Relaxed surfaces of PbMg13In2Ag4Te20 (I-4)

Miller indices refer to the conventional cell with roughly a = 14.5 Å, c = 12.9 Å. A slab's termination, or an adsorbate's site, needn't be the most stable one. Unless it was free, the lattice is the bulk crystal's, which may come from another functional.

A (310) slab (12 Ag, 6 In, 39 Mg, 3 Pb and 60 Te atoms), relaxed in r2SCAN with the first 40 atoms held:
120
Lattice="12.9525 0 0 -6.4763 22.9194 0 0 0 26.016" pbc="T T F"
Te 8.131 0.021 11.794
Mg 3.252 2.286 11.828
Te 1.62 18.328 11.844
Mg -3.307 20.629 11.833
Te 1.607 0.02 11.893
Mg 9.783 2.349 11.891
Te 1.619 4.572 11.888
Te 8.093 4.579 11.877
In 3.238 6.876 11.89
In 9.714 6.876 11.89
Te 1.619 9.179 11.892
Te 8.093 9.173 11.903
Mg -3.169 11.403 11.889
Te 1.607 13.732 11.887
Mg 3.169 16.043 11.947
Mg -3.252 16.106 11.884
Te -4.856 18.343 11.936
Mg 3.224 20.565 11.896
Mg 3.252 11.466 11.952
Te 8.131 13.731 11.986
Ag -0.056 9.194 14.142
Mg 0 0 14.182
Pb 6.476 0 14.182
Te 11.345 2.289 14.202
Te 4.821 2.388 14.203
Mg 0.007 4.581 14.185
Ag 6.532 4.624 14.208
Te -1.617 6.863 14.187
Te 4.857 6.874 14.194
Mg 6.47 9.171 14.185
Te 4.856 11.414 14.19
Te -1.62 11.506 14.174
Mg -0.007 13.749 14.179
Ag 6.42 13.725 14.222
Te -1.619 16.046 14.17
Te 4.859 16.057 14.177
Ag 0.056 18.295 14.156
Mg 6.483 18.338 14.179
Te -1.655 20.531 14.161
Te 4.869 20.63 14.162
Te 8.036 0.038 6.945
Te 1.481 4.533 6.872
Te 8 9.136 6.875
Te -4.915 18.355 6.885
Te 7.993 13.747 7.146
Te 7.906 4.585 7.178
Te 1.435 9.115 7.183
Te 1.534 13.789 7.198
Te 1.48 18.412 7.179
Te -5.015 22.914 7.23
Mg 2.678 6.75 7.847
Mg 9.236 11.309 7.832
Mg 9.251 2.347 7.933
Mg 2.773 2.419 7.906
Mg 9.198 6.909 7.852
Mg 2.718 11.404 7.865
Mg -3.707 16.099 7.887
Mg 2.79 16.077 7.938
In -3.737 20.586 7.937
In 2.771 20.751 7.944
Ag 6.656 0.089 9.376
Ag 0.297 4.574 9.373
Ag 6.831 9.058 9.37
Ag 6.885 18.373 9.426
Mg 6.455 4.602 9.539
Mg -0.006 9.106 9.547
Mg 0.031 13.728 9.541
Mg 12.887 0.056 9.613
Te 4.898 2.282 9.608
Te 11.379 2.348 9.623
Te -1.598 6.804 9.6
Te 4.856 6.932 9.578
Te 4.844 11.187 9.627
Te -1.598 11.446 9.587
Pb 6.368 13.711 9.625
Te -1.596 16.043 9.613
Mg -0.006 18.347 9.594
Te 4.93 20.556 9.642
Te -1.568 20.693 9.627
Te 4.892 16.283 9.685
Te 1.737 4.515 16.327
Te 1.77 9.187 16.293
Mg 9.651 6.803 16.441
Te 8.151 9.18 16.433
Mg -3.209 11.502 16.439
Te 1.684 13.762 16.397
Te -4.822 18.404 16.422
Te 1.655 18.359 16.436
Te 8.104 4.547 16.512
Te 8.128 13.774 16.456
In -3.215 16.099 16.524
In 3.294 16.085 16.544
Te -4.866 22.89 16.45
Te 1.725 22.871 16.513
Mg 9.798 2.352 16.58
Mg 3.294 6.77 16.566
Mg 3.38 11.548 16.555
Mg 3.405 20.546 16.573
Mg -3.155 20.68 16.647
Mg 3.282 2.21 16.668
Ag -0.418 4.354 17.987
Ag 5.974 0.067 18.132
Pb -0.43 9.126 18.108
Ag -0.464 13.838 18.075
Ag 5.948 18.446 18.116
Mg 5.986 4.505 18.242
Mg 6.039 9.162 18.203
Mg 6.014 13.804 18.211
Mg -0.444 18.373 18.216
Mg 12.48 0.034 18.277
Te -1.656 6.668 18.758
Te -1.713 11.546 18.844
Te 4.755 6.877 18.89
Te 4.792 11.476 18.918
Te -1.798 16.069 18.901
Te 4.715 16.092 18.908
Te -1.701 20.643 18.943
Te 4.662 2.277 19.012
Te 11.116 2.279 18.978
Te 4.671 20.702 18.967

A (101) slab (8 Ag, 4 In, 26 Mg, 2 Pb and 40 Te atoms), relaxed in r2SCAN with the first 44 atoms held:
80
Lattice="12.1244 0 0 -3.4593 11.6205 0 0 0 33.487" pbc="T T F"
Te 8.645 10.713 11.569
Mg 9.522 0.156 11.722
Te -0.878 6.97 12.047
Mg 8.652 8.01 12.298
Te 1.744 3.278 12.537
Mg -0.825 4.248 12.744
Te 0.861 11.124 13.02
Ag 1.73 0.565 13.196
Te 3.464 7.369 13.492
In 0.856 8.402 13.74
Te 6.038 3.611 13.967
Mg 3.45 4.658 14.216
Te 5.148 11.426 14.404
Mg 6.011 0.925 14.757
Te 7.816 7.742 14.918
Ag 5.22 8.728 15.206
Te 10.381 4.118 15.437
Mg 7.702 5.083 15.657
Te 0.951 0.258 15.884
Pb 10.378 1.302 16.155
Te -0.021 8.146 16.404
Mg -2.645 9.129 16.619
Te 2.591 4.395 16.868
Ag 0.012 5.453 17.188
Te 5.157 0.618 17.357
Mg 2.64 1.715 17.668
Te 4.308 8.542 17.853
Mg 1.715 9.573 18.084
Te 6.924 4.8 18.329
In 4.316 5.823 18.57
Te 9.448 1.029 18.894
Ag 6.842 2.084 19.031
Te 8.669 8.916 19.291
Mg 6.065 9.876 19.574
Te -0.913 5.192 19.809
Mg 8.652 6.21 20.022
Te 1.705 1.43 20.281
Mg 11.262 2.528 20.5
Te 0.851 9.334 20.74
Mg -1.747 10.343 20.984
Te 3.44 5.554 21.228
Mg 0.856 6.618 21.38
Te 6.041 1.811 21.705
Mg 3.446 2.851 21.957
Te 8.083 9.451 6.97
Te -1.588 5.624 7.407
Te 1.006 1.917 8.023
Mg 8.477 7.089 8.316
Ag 5.992 9.942 8.463
Te 0.025 9.742 8.709
Mg 10.948 3.371 8.801
In -2.53 10.868 8.869
Ag -0.163 7.03 9.338
Te 5.344 2.353 9.434
Te 2.355 5.894 9.744
Mg 2.764 3.124 9.813
Te 4.186 10.264 10.343
Mg 1.606 11.386 10.284
Te 6.961 6.529 10.599
Mg 4.331 7.539 10.82
Te 9.518 2.865 11.115
Mg 6.824 3.77 11.241
Te 5.16 9.577 22.168
Mg 2.632 10.702 22.498
Te 7.645 5.95 22.625
Te 10.324 2.214 23.137
Ag 4.962 6.894 23.182
Mg 7.008 11.134 23.309
In 7.671 3.232 23.533
Mg 9.704 7.31 23.74
Te -2.578 10.103 23.73
Ag 0.225 3.741 24.116
Te 0.109 6.452 24.09
Te 2.675 2.685 24.662
Mg -0.401 11.611 24.684
Te 2.016 10.601 25.212
Mg 4.728 4.365 25.583
Te 4.423 7.037 25.865
Te 7.086 3.184 26.17
Pb 1.639 7.845 26.337

A (101) slab (8 Ag, 4 In, 26 Mg, 2 Pb and 40 Te atoms), relaxed in r2SCAN with the first 44 atoms held:
80
Lattice="12.1244 0 0 -3.4593 11.6205 0 0 0 33.487" pbc="T T F"
Te 8.645 10.713 11.569
Mg 9.522 0.156 11.722
Te -0.878 6.97 12.047
Mg 8.652 8.01 12.298
Te 1.744 3.278 12.537
Mg -0.825 4.248 12.744
Te 0.861 11.124 13.02
Ag 1.73 0.565 13.196
Te 3.464 7.369 13.492
In 0.856 8.402 13.74
Te 6.038 3.611 13.967
Mg 3.45 4.658 14.216
Te 5.148 11.426 14.404
Mg 6.011 0.925 14.757
Te 7.816 7.742 14.918
Ag 5.22 8.728 15.206
Te 10.381 4.118 15.437
Mg 7.702 5.083 15.657
Te 0.951 0.258 15.884
Pb 10.378 1.302 16.155
Te -0.021 8.146 16.404
Mg -2.645 9.129 16.619
Te 2.591 4.395 16.868
Ag 0.012 5.453 17.188
Te 5.157 0.618 17.357
Mg 2.64 1.715 17.668
Te 4.308 8.542 17.853
Mg 1.715 9.573 18.084
Te 6.924 4.8 18.329
In 4.316 5.823 18.57
Te 9.448 1.029 18.894
Ag 6.842 2.084 19.031
Te 8.669 8.916 19.291
Mg 6.065 9.876 19.574
Te -0.913 5.192 19.809
Mg 8.652 6.21 20.022
Te 1.705 1.43 20.281
Mg 11.262 2.528 20.5
Te 0.851 9.334 20.74
Mg -1.747 10.343 20.984
Te 3.44 5.554 21.228
Mg 0.856 6.618 21.38
Te 6.041 1.811 21.705
Mg 3.446 2.851 21.957
Te 8.026 9.536 6.962
Te -1.512 5.795 7.449
Te 0.984 2.011 8.019
Mg 8.48 7.206 8.338
Ag 5.94 9.99 8.472
Te -0.035 9.848 8.617
Mg 10.959 3.49 8.822
In -2.585 10.964 8.857
Te 5.302 2.396 9.436
Ag -0.022 7.173 9.383
Te 2.444 5.98 9.517
Mg 2.727 3.207 9.848
Mg 1.553 11.418 10.273
Te 4.145 10.307 10.361
Te 6.952 6.552 10.587
Mg 4.317 7.578 10.808
Te 9.511 2.878 11.1
Mg 6.817 3.786 11.237
Te 5.16 9.571 22.169
Mg 2.634 10.701 22.496
Te 7.646 5.95 22.631
Te 10.327 2.212 23.142
Ag 4.957 6.89 23.184
Mg 7.007 11.131 23.307
In 7.676 3.23 23.524
Mg 9.709 7.311 23.738
Te -2.577 10.103 23.731
Ag 0.222 3.746 24.119
Te 0.114 6.457 24.094
Te 2.669 2.682 24.662
Mg -0.399 11.608 24.681
Te 2.021 10.606 25.214
Mg 4.716 4.365 25.576
Te 4.429 7.037 25.871
Te 7.068 3.163 26.161
Pb 1.645 7.849 26.34

A (111) slab (12 Ag, 6 In, 39 Mg, 3 Pb and 60 Te atoms), relaxed in r2SCAN with the first 44 atoms held:
120
Lattice="19.4394 0 0 8.6303 17.4185 0 0 0 26.3146" pbc="T T F"
Mg 4.318 7.503 11.038
Ag 18.293 16.233 11.067
Te 13.501 4.772 11.24
Te 8.091 13.478 11.229
In 12.967 2.015 11.438
In 7.562 10.724 11.438
Te 11.4 16.613 11.598
Te 16.749 7.973 11.662
Mg 16.202 5.23 11.848
Ag 10.791 13.878 11.879
Te 5.948 2.508 12.039
Te 20.021 11.189 12.138
Mg 19.463 8.396 12.207
Mg 14.125 17.18 12.24
Te 9.192 5.66 12.421
Te 23.216 14.451 12.464
Mg 8.649 2.959 12.639
Ag 22.742 11.706 12.647
Te 17.741 0.181 12.793
Te 12.439 8.902 12.833
Mg 11.831 6.175 13.013
Mg 25.889 14.798 13.069
Te 21.054 3.526 13.244
Te 15.641 12.126 13.239
Pb 1.089 0.676 13.448
Mg 15.124 9.385 13.448
Te 4.87 6.628 13.646
Te 18.913 15.343 13.655
Mg 4.364 3.875 13.9
Mg 18.303 12.625 13.912
Te 13.517 1.146 14.06
Te 8.104 9.865 14.06
Ag 7.581 7.111 14.18
Mg 21.608 15.817 14.248
Te 16.712 4.372 14.424
Te 11.377 13.059 14.483
Mg 10.81 10.356 14.571
Mg 16.208 1.676 14.671
Te 19.978 7.576 14.846
Te 14.58 16.274 14.847
Ag 19.382 4.846 15.086
Mg 14.037 13.535 15.056
Te 9.181 2.091 15.248
Te 23.221 10.804 15.259
Te 17.613 7.802 6.978
Te 12.379 16.327 7.16
Te 7.061 2.348 7.472
Te 21.027 10.787 7.589
Te 24.1 14.094 7.907
Te 10.293 5.513 8.008
Mg 14.739 17.387 8.132
Te 13.396 8.729 8.169
Te 27.52 17.126 8.182
Ag 19.976 8.389 8.373
Te 2.707 3.01 8.616
Te 16.654 11.668 8.643
Mg 9.362 3.086 8.717
Mg 23.353 11.682 8.792
Mg 1.992 0.402 8.918
In 18.341 6.097 8.871
Mg 15.993 8.946 9.037
Mg 26.473 14.798 9.008
Ag 12.67 6.323 9.143
Te 5.852 6.244 9.194
Te 19.849 14.998 9.157
Mg 5.338 3.559 9.364
Pb 19.37 12.219 9.43
Te 14.426 0.721 9.478
Te 9.022 9.435 9.478
In 12.662 14.931 9.466
Mg 8.506 6.677 9.849
Mg 22.588 15.407 9.857
Te 17.827 3.735 10.028
Ag 17.101 0.506 10.07
Te 12.498 12.309 10.125
Mg 11.685 9.453 10.167
Te 15.489 15.708 10.282
Te 20.998 6.906 10.476
Mg 20.624 4.055 10.562
Mg 15.176 12.865 10.618
Te 10.23 1.534 10.844
Te 24.281 10.228 10.903
Te 12.5 5.046 15.433
In 22.716 8.036 15.475
In 17.261 16.781 15.495
Te 7.149 14.089 15.749
Mg 6.572 11.306 15.958
Ag 4.13 0.485 16.074
Te 15.674 8.545 16.052
Mg 18.282 9.232 16.128
Ag 11.956 2.333 16.154
Mg 15.072 5.73 16.215
Mg 7.413 3.84 16.437
Mg 21.414 12.445 16.414
Te 10.143 17.218 16.412
Mg 9.975 14.36 16.451
Te 4.795 3.093 16.564
Te 18.744 11.857 16.63
Mg 24.771 15.811 16.805
Te 8.441 6.259 16.855
Te 22.097 15.061 16.976
Te 11.327 9.079 17.112
Mg 19.303 1.857 17.248
Mg 13.753 10.138 17.215
Te 16.595 1.035 17.41
Mg 2.954 4.849 17.584
Ag 16.968 13.681 17.653
Mg 6.626 8.011 17.82
Te 14.137 12.791 17.82
Te 19.766 4.391 17.897
Mg 20.155 16.88 17.938
Pb 11.679 6.083 18.051
Te 3.86 7.412 18.126
Ag 9.872 11.227 18.182
Te 17.5 16.246 18.22
Mg 14.456 2.825 18.266
Te 7.212 10.593 18.512
Te 11.458 13.384 18.72
Te 12.032 1.878 18.904
Te 14.776 5.427 18.907
